Relaxed structures: P21/c MoO2(10-1) on Fm-3m Cu(100)

3 cells of MoO2(10-1) on 13 of Cu(100), with [101] along [01-3]; the film is strained by +4.9% and −2.9% in the plane and −1.3% along its normal. The learned potential PET-MAD placed the film on the substrate, for up to three pairs of terminations. DFT then relaxed up to 6 Å on each side of the interface, with the rest of the substrate held and the rest of the film rigid, and the same atoms of each slab alone.

The interface (91 Cu, 30 Mo and 60 O atoms), relaxed in r2SCAN+rVV10:
181
Lattice="2.5239 5.0479 0 -12.6197 7.5718 0 0 0 38.4" pbc="T T F"
Cu -2.524 2.523 7.204
Cu 0 2.523 7.204
Cu -7.572 5.047 7.204
Cu -5.048 5.047 7.204
Cu -2.524 5.047 7.204
Cu 0 5.047 7.204
Cu 2.524 5.047 7.204
Cu -10.096 7.571 7.204
Cu -7.572 7.571 7.204
Cu -5.048 7.571 7.204
Cu -2.524 7.571 7.204
Cu -10.096 10.095 7.204
Cu -7.572 10.095 7.204
Cu -1.263 1.261 8.922
Cu -3.787 3.784 8.922
Cu -1.263 3.784 8.922
Cu 1.261 3.784 8.922
Cu -8.834 6.308 8.922
Cu -6.311 6.308 8.922
Cu -3.787 6.308 8.922
Cu -1.263 6.308 8.922
Cu -11.358 8.832 8.922
Cu -8.834 8.832 8.922
Cu -6.311 8.832 8.922
Cu -3.787 8.832 8.922
Cu -8.834 11.356 8.922
Cu 0.001 0.001 10.7
Cu -2.523 2.525 10.7
Cu 0.001 2.525 10.7
Cu -7.571 5.049 10.7
Cu -5.047 5.049 10.7
Cu -2.523 5.049 10.7
Cu 0.001 5.049 10.7
Cu -10.095 7.573 10.7
Cu -7.571 7.573 10.7
Cu -5.047 7.573 10.7
Cu -2.523 7.573 10.7
Cu -10.095 10.097 10.7
Cu -7.571 10.097 10.7
Cu -1.262 1.262 12.454
Cu -6.31 3.786 12.454
Cu -3.786 3.786 12.454
Cu -1.262 3.786 12.454
Cu 1.262 3.786 12.454
Cu -8.834 6.31 12.454
Cu -6.31 6.31 12.454
Cu -3.786 6.31 12.454
Cu -1.262 6.31 12.454
Cu -11.358 8.834 12.454
Cu -8.834 8.834 12.454
Cu -6.31 8.834 12.454
Cu -8.834 11.358 12.454
Cu -2.504 2.524 14.211
Cu 0.013 2.511 14.224
Cu -2.513 5.044 14.213
Cu -7.581 5.052 14.233
Cu -5.048 5.056 14.233
Cu 0.01 5.052 14.22
Cu -10.096 7.582 14.217
Cu -7.573 7.57 14.215
Cu -5.059 7.583 14.218
Cu -2.518 7.569 14.212
Cu -10.094 10.1 14.231
Cu -7.575 10.101 14.246
Cu -10.095 12.608 14.214
Cu -1.229 1.239 16.003
Cu -3.757 3.773 15.994
Cu -1.231 3.777 15.978
Cu 1.251 3.785 16.007
Cu -8.852 6.348 16.007
Cu -6.334 6.348 16.017
Cu -3.776 6.314 15.962
Cu -1.231 6.33 15.975
Cu -11.36 8.81 16.01
Cu -8.826 8.815 15.991
Cu -6.332 8.815 16.031
Cu -3.771 8.817 15.967
Cu -8.848 11.4 16.02
Cu -5.058 5.055 17.642
Cu -7.597 5.043 17.684
Cu -2.521 5.038 17.737
Cu -0.112 5.122 17.718
Cu -10.065 10.093 17.736
Cu -7.607 10.124 17.685
Cu 0.144 2.411 17.765
Cu -2.437 2.604 17.788
Cu -2.356 7.496 17.754
Cu -5.033 7.628 17.757
Cu -10.207 7.664 17.822
Cu -7.545 7.495 17.949
Cu -10.151 12.491 17.944
O -1.029 2.501 19.298
O -3.551 7.473 19.267
O 0.89 4.918 19.358
O -9.099 7.479 19.412
O -5.14 4.978 19.507
O -7.437 9.865 19.535
Mo -0.931 4.382 20.228
Mo -9.274 9.407 20.228
Mo -5.189 6.862 20.312
Mo -10.583 6.469 20.413
Mo -2.217 1.431 20.457
Mo -6.468 3.945 20.489
O -2.558 3.477 21.143
O -10.946 8.503 21.105
O -6.801 5.957 21.189
O -9.757 11.012 21.32
O -1.365 5.958 21.35
O -5.601 8.462 21.417
O 0.112 3.424 21.575
O -4.101 5.976 21.637
O -8.332 8.499 21.682
O -1.083 0.773 21.814
O -5.309 3.289 21.825
O -9.528 5.85 21.887
Mo 0.565 1.724 22.585
Mo -3.654 4.258 22.612
Mo -7.883 6.786 22.646
Mo 1.618 3.969 22.763
Mo -2.606 6.509 22.811
Mo -6.826 9.04 22.831
O -3.527 2.429 23.643
O -11.931 7.467 23.626
O -7.746 4.955 23.667
O -2.2 4.798 23.806
O -6.413 7.323 23.822
O -10.6 9.834 23.777
O -0.71 2.333 23.985
O -4.925 4.858 23.991
O -9.122 7.38 24.022
O 0.429 4.821 24.13
O -3.782 7.354 24.149
O -7.993 9.887 24.176
Mo -2.291 1.724 25.02
Mo -6.497 4.248 25.02
Mo -10.704 6.772 25.02
Mo -1.071 3.89 25.183
Mo -5.277 6.414 25.183
Mo -9.484 8.938 25.183
O -1.245 5.818 26.087
O -5.452 8.342 26.087
O -9.659 10.866 26.087
O -2.607 3.274 26.247
O -6.814 5.798 26.247
O -11.021 8.322 26.247
O -1.143 0.813 26.376
O -5.35 3.337 26.376
O -9.556 5.861 26.376
O 0.185 3.182 26.543
O -4.021 5.706 26.543
O -8.228 8.23 26.543
Mo 1.757 4.165 27.402
Mo -2.449 6.689 27.402
Mo -6.656 9.213 27.402
Mo 0.322 1.363 27.541
Mo -3.884 3.886 27.541
Mo -8.091 6.41 27.541
O -2.313 4.882 28.495
O -6.52 7.406 28.495
O -10.726 9.93 28.495
O -3.534 2.197 28.643
O -7.741 4.721 28.643
O -11.947 7.245 28.643
O 0.524 4.775 28.85
O -3.683 7.299 28.85
O -7.889 9.823 28.85
O -0.778 2.239 29.023
O -4.985 4.763 29.023
O -9.191 7.287 29.023
Mo -1.132 4.138 29.747
Mo -5.338 6.662 29.747
Mo -9.545 9.186 29.747
Mo 0.118 6.434 29.914
Mo -4.088 8.958 29.914
Mo -8.295 11.482 29.914
O -2.238 3.044 30.885
O -6.444 5.568 30.885
O -10.651 8.092 30.885
O -0.548 5.221 31.212
O -4.755 7.745 31.212
O -8.961 10.269 31.212

The strained slab of P21/c MoO2(10-1) alone (30 Mo and 60 O atoms), relaxed in r2SCAN+rVV10:
90
Lattice="2.5239 5.0479 0 -12.6197 7.5718 0 0 0 25.6" pbc="T T F"
O -0.428 5.587 6.71
O -4.634 8.111 6.71
O -8.842 10.635 6.71
O -0.927 2.531 7.112
O -5.134 5.056 7.112
O -9.338 7.578 7.114
Mo -0.92 4.247 7.919
Mo -5.126 6.771 7.919
Mo -9.333 9.295 7.918
Mo -2.179 1.524 8.155
Mo -6.385 4.049 8.155
Mo -10.592 6.572 8.154
O -2.535 3.419 8.836
O -6.742 5.943 8.836
O -10.949 8.467 8.836
O -1.298 5.926 9.063
O -5.505 8.45 9.063
O -9.711 10.974 9.064
O 0.174 3.471 9.297
O -4.033 5.995 9.297
O -8.239 8.519 9.297
O -0.998 0.754 9.399
O -5.205 3.279 9.399
O -9.411 5.803 9.399
Mo 0.551 1.764 10.354
Mo -3.655 4.288 10.354
Mo -7.862 6.812 10.354
Mo 1.647 3.982 10.488
Mo -2.559 6.506 10.488
Mo -6.766 9.03 10.488
O -3.506 2.446 11.338
O -7.712 4.97 11.338
O -11.919 7.494 11.338
O -2.172 4.808 11.52
O -6.379 7.332 11.52
O -10.585 9.856 11.52
O -0.695 2.354 11.682
O -4.902 4.878 11.683
O -9.108 7.402 11.683
O 0.46 4.85 11.84
O -3.747 7.374 11.84
O -7.954 9.898 11.84
Mo -2.262 1.744 12.719
Mo -6.468 4.268 12.719
Mo -10.675 6.792 12.719
Mo -1.042 3.909 12.882
Mo -5.248 6.433 12.882
Mo -9.455 8.957 12.882
O -1.217 5.838 13.787
O -5.423 8.362 13.787
O -9.63 10.886 13.787
O -2.579 3.293 13.947
O -6.785 5.817 13.947
O -10.992 8.341 13.947
O -1.114 0.832 14.075
O -5.321 3.356 14.075
O -9.527 5.88 14.075
O 0.214 3.202 14.243
O -3.992 5.726 14.243
O -8.199 8.25 14.243
Mo 1.786 4.185 15.102
Mo -2.42 6.709 15.102
Mo -6.627 9.233 15.102
Mo 0.351 1.382 15.241
Mo -3.855 3.906 15.241
Mo -8.062 6.43 15.241
O -2.284 4.902 16.195
O -6.491 7.426 16.195
O -10.697 9.949 16.195
O -3.505 2.216 16.342
O -7.712 4.74 16.342
O -11.918 7.264 16.342
O 0.553 4.795 16.549
O -3.653 7.318 16.549
O -7.86 9.842 16.549
O -0.749 2.259 16.723
O -4.956 4.783 16.723
O -9.162 7.307 16.723
Mo -1.103 4.158 17.447
Mo -5.309 6.682 17.447
Mo -9.516 9.206 17.447
Mo 0.147 6.454 17.614
Mo -4.059 8.978 17.614
Mo -8.266 11.502 17.614
O -2.209 3.064 18.584
O -6.415 5.588 18.584
O -10.622 8.112 18.584
O -0.519 5.241 18.911
O -4.726 7.765 18.911
O -8.932 10.289 18.911
